Relaxed structures: Fm-3m Al(111) on P-3m1 Ta2C(0001)

16 cells of Al(111) on 13 of Ta2C(0001), with [01-1] along [7-5-20]; the film is strained by −0.6% and −0.6% in the plane and +0.6% along its normal. The learned potential PET-MAD placed the film on the substrate, for up to three pairs of terminations. DFT then relaxed up to 6 Å on each side of the interface, with the rest of the substrate held and the rest of the film rigid, and the same atoms of each slab alone.

The interface (Al96C39Ta78), relaxed in r2SCAN+rVV10:
213
Lattice="-3.1026 10.7478 0 -7.7565 -8.0609 0 0 0 40.32" pbc="T T F"
Ta -7.755 -4.474 7.086
Ta -4.653 -4.474 7.086
Ta -9.307 -1.787 7.086
Ta -6.204 -1.787 7.086
Ta -3.101 -1.787 7.086
Ta -7.755 0.9 7.086
Ta -4.653 0.9 7.086
Ta -1.55 0.9 7.086
Ta -9.307 3.587 7.086
Ta -6.204 3.587 7.086
Ta -3.101 3.587 7.086
Ta -4.653 6.274 7.086
Ta -3.101 8.961 7.086
C -7.752 -8.056 8.352
C -6.201 -5.37 8.352
C -7.752 -2.683 8.352
C -4.649 -2.683 8.352
C -9.303 0.004 8.352
C -6.201 0.004 8.352
C -3.098 0.004 8.352
C -7.752 2.691 8.352
C -4.649 2.691 8.352
C -1.547 2.691 8.352
C -6.201 5.378 8.352
C -3.098 5.378 8.352
C -4.649 8.065 8.352
Ta -7.752 -6.266 9.598
Ta -6.2 -3.579 9.598
Ta -7.752 -0.892 9.598
Ta -4.649 -0.892 9.598
Ta -1.546 -0.892 9.598
Ta -9.303 1.795 9.598
Ta -6.2 1.795 9.598
Ta -3.098 1.795 9.598
Ta -7.752 4.482 9.598
Ta -4.649 4.482 9.598
Ta -1.546 4.482 9.598
Ta -6.2 7.169 9.598
Ta -3.098 7.169 9.598
Ta -7.757 -4.478 12.014
Ta -4.654 -4.478 12.014
Ta -9.308 -1.791 12.014
Ta -6.205 -1.791 12.014
Ta -3.103 -1.791 12.014
Ta -7.757 0.896 12.014
Ta -4.654 0.896 12.014
Ta -1.551 0.896 12.014
Ta -9.308 3.583 12.014
Ta -6.205 3.583 12.014
Ta -3.103 3.583 12.014
Ta -4.654 6.269 12.014
Ta -3.103 8.957 12.014
C -6.205 -5.374 13.266
C -7.757 -2.687 13.266
C -4.654 -2.687 13.266
C -9.308 0 13.266
C -6.205 0 13.266
C -3.103 0 13.266
C 0 0 13.266
C -7.757 2.687 13.266
C -4.654 2.687 13.266
C -1.551 2.687 13.266
C -6.205 5.374 13.266
C -3.103 5.374 13.266
C -4.654 8.061 13.266
Ta -7.757 -6.269 14.518
Ta -6.205 -3.583 14.518
Ta -7.757 -0.896 14.518
Ta -4.654 -0.896 14.518
Ta -1.551 -0.896 14.518
Ta -9.308 1.791 14.518
Ta -6.205 1.791 14.518
Ta -3.103 1.791 14.518
Ta -7.757 4.478 14.518
Ta -4.654 4.478 14.518
Ta -1.551 4.478 14.518
Ta -6.205 7.165 14.518
Ta -3.103 7.165 14.518
Ta -9.299 -1.8 16.947
Ta -7.755 0.887 16.948
Ta -1.56 0.893 16.947
Ta -9.301 3.583 16.948
Ta -6.199 3.59 16.947
Ta -3.1 3.583 16.934
Ta -3.106 8.959 16.949
Ta -7.744 -4.494 16.951
Ta -4.636 -4.475 16.97
Ta -6.204 -1.812 16.969
Ta -3.115 -1.785 16.969
Ta -4.669 0.891 16.952
Ta -4.645 6.284 16.954
C -7.756 -8.058 18.16
C -6.182 -5.407 18.186
C -7.739 -2.721 18.203
C -4.651 -2.688 18.238
C -9.306 -0.001 18.161
C -6.239 -0.002 18.185
C -3.136 0.005 18.202
C -7.75 2.687 18.158
C -4.67 2.688 18.178
C -1.541 2.669 18.181
C -6.18 5.402 18.204
C -3.087 5.39 18.18
C -4.634 8.096 18.186
Ta -9.304 1.794 19.407
Ta -3.129 1.819 19.425
Ta -1.555 4.442 19.427
Ta -4.612 4.491 19.427
Ta -7.729 -6.293 19.475
Ta -6.181 -3.677 19.464
Ta -7.814 -0.941 19.453
Ta -4.74 -0.867 19.462
Ta -1.557 -0.815 19.451
Ta -6.236 1.782 19.471
Ta -7.679 4.445 19.453
Ta -6.133 7.229 19.462
Ta -3.089 7.201 19.473
Al -8.151 -4.759 21.707
Al -9.009 -2.226 21.728
Al -9.53 0.264 21.728
Al -2.084 0.846 21.729
Al -4.7 1.386 21.704
Al -7.863 2.364 21.727
Al -10.52 2.756 21.729
Al -3.1 3.583 21.667
Al -5.973 4.066 21.732
Al -4.212 6.067 21.705
Al -5.827 -5.82 21.77
Al -6.775 -0.091 21.767
Al -4.457 8.611 21.771
Al -3.906 -4.06 21.881
Al -6.228 -2.642 21.881
Al -3.847 -1.347 21.889
Al -6.627 -4.669 24.099
Al -7.386 -1.986 24.149
Al -2.677 -0.676 24.144
Al -5.383 0.005 24.103
Al -8.109 0.701 24.09
Al -0.787 1.346 24.068
Al -3.484 2.024 24.109
Al -6.191 2.695 24.068
Al -8.959 3.365 24.085
Al -1.571 4.018 24.114
Al -4.258 4.676 24.111
Al -7 5.332 24.141
Al -2.319 6.695 24.07
Al -5.06 7.333 24.099
Al -3.09 9.353 24.087
Al -4.657 -2.687 24.158
Al -6.983 -6.289 26.424
Al -5.044 -4.274 26.424
Al -7.759 -3.602 26.424
Al -3.105 -2.259 26.424
Al -5.82 -1.587 26.424
Al -8.534 -0.915 26.424
Al -1.166 -0.244 26.424
Al -3.881 0.428 26.424
Al -6.595 1.1 26.424
Al -9.31 1.772 26.424
Al -1.941 2.443 26.424
Al -4.656 3.115 26.424
Al -7.371 3.787 26.424
Al -2.717 5.13 26.424
Al -5.432 5.802 26.424
Al -3.493 7.817 26.424
Al -8.147 -5.17 28.734
Al -6.207 -3.154 28.734
Al -8.922 -2.483 28.734
Al -4.268 -1.139 28.734
Al -6.983 -0.468 28.734
Al -9.698 0.204 28.734
Al -2.329 0.876 28.734
Al -5.044 1.548 28.734
Al -7.759 2.22 28.734
Al -10.474 2.891 28.734
Al -3.105 3.563 28.734
Al -5.82 4.235 28.734
Al -8.534 4.906 28.734
Al -3.881 6.25 28.734
Al -6.595 6.922 28.734
Al -4.656 8.937 28.734
Al -6.592 -4.722 31.04
Al -4.653 -2.707 31.04
Al -7.368 -2.035 31.04
Al -2.714 -0.692 31.04
Al -5.429 -0.02 31.04
Al -8.143 0.652 31.04
Al -0.775 1.323 31.04
Al -3.49 1.995 31.04
Al -6.204 2.667 31.04
Al -8.919 3.339 31.04
Al -1.55 4.01 31.04
Al -4.265 4.682 31.04
Al -6.98 5.354 31.04
Al -2.326 6.697 31.04
Al -5.041 7.369 31.04
Al -3.102 9.384 31.04
Al -6.981 -6.295 33.365
Al -5.042 -4.28 33.365
Al -7.756 -3.608 33.365
Al -3.102 -2.265 33.365
Al -5.817 -1.593 33.365
Al -8.532 -0.921 33.365
Al -1.163 -0.249 33.365
Al -3.878 0.422 33.365
Al -6.593 1.094 33.365
Al -9.308 1.766 33.365
Al -1.939 2.438 33.365
Al -4.654 3.109 33.365
Al -7.369 3.781 33.365
Al -2.715 5.125 33.365
Al -5.429 5.796 33.365
Al -3.49 7.812 33.365

The strained slab of Fm-3m Al(111) alone (Al96), relaxed in r2SCAN+rVV10:
96
Lattice="-3.1026 10.7478 0 -7.7565 -8.0609 0 0 0 25.6" pbc="T T F"
Al -8.15 -5.144 7.014
Al -6.211 -3.129 7.014
Al -8.926 -2.458 7.014
Al -4.272 -1.114 7.014
Al -6.987 -0.442 7.014
Al -9.702 0.229 7.014
Al -2.333 0.901 7.014
Al -5.048 1.573 7.014
Al -7.763 2.245 7.014
Al -10.477 2.916 7.014
Al -3.109 3.588 7.014
Al -5.823 4.26 7.014
Al -8.538 4.932 7.014
Al -3.884 6.275 7.014
Al -6.599 6.947 7.014
Al -4.66 8.962 7.014
Al -6.594 -4.694 9.34
Al -4.655 -2.679 9.34
Al -7.37 -2.007 9.34
Al -2.716 -0.664 9.34
Al -5.431 0.008 9.34
Al -8.145 0.68 9.34
Al -0.777 1.352 9.34
Al -3.491 2.023 9.34
Al -6.206 2.695 9.34
Al -8.921 3.367 9.34
Al -1.552 4.039 9.34
Al -4.267 4.71 9.34
Al -6.982 5.382 9.34
Al -2.328 6.726 9.34
Al -5.043 7.397 9.34
Al -3.104 9.412 9.34
Al -6.983 -6.259 11.645
Al -5.044 -4.243 11.645
Al -7.759 -3.572 11.645
Al -3.105 -2.228 11.645
Al -5.819 -1.556 11.645
Al -8.534 -0.885 11.645
Al -1.166 -0.213 11.645
Al -3.88 0.459 11.645
Al -6.595 1.131 11.645
Al -9.31 1.802 11.645
Al -1.941 2.474 11.645
Al -4.656 3.146 11.645
Al -7.371 3.818 11.645
Al -2.717 5.161 11.645
Al -5.432 5.833 11.645
Al -3.493 7.848 11.645
Al -8.146 -5.139 13.955
Al -6.207 -3.124 13.955
Al -8.922 -2.452 13.955
Al -4.268 -1.109 13.955
Al -6.983 -0.437 13.955
Al -9.698 0.235 13.955
Al -2.329 0.907 13.955
Al -5.044 1.578 13.955
Al -7.759 2.25 13.955
Al -10.473 2.922 13.955
Al -3.105 3.594 13.955
Al -5.819 4.265 13.955
Al -8.534 4.937 13.955
Al -3.88 6.281 13.955
Al -6.595 6.952 13.955
Al -4.656 8.967 13.955
Al -6.592 -4.692 16.26
Al -4.653 -2.676 16.26
Al -7.367 -2.005 16.26
Al -2.714 -0.661 16.26
Al -5.428 0.01 16.26
Al -8.143 0.682 16.26
Al -0.774 1.354 16.26
Al -3.489 2.026 16.26
Al -6.204 2.698 16.26
Al -8.919 3.369 16.26
Al -1.55 4.041 16.26
Al -4.265 4.713 16.26
Al -6.98 5.384 16.26
Al -2.326 6.728 16.26
Al -5.041 7.4 16.26
Al -3.101 9.415 16.26
Al -6.98 -6.264 18.586
Al -5.041 -4.249 18.586
Al -7.756 -3.578 18.586
Al -3.102 -2.234 18.586
Al -5.817 -1.562 18.586
Al -8.532 -0.891 18.586
Al -1.163 -0.219 18.586
Al -3.878 0.453 18.586
Al -6.593 1.125 18.586
Al -9.307 1.796 18.586
Al -1.939 2.468 18.586
Al -4.654 3.14 18.586
Al -7.368 3.812 18.586
Al -2.714 5.155 18.586
Al -5.429 5.827 18.586
Al -3.49 7.842 18.586
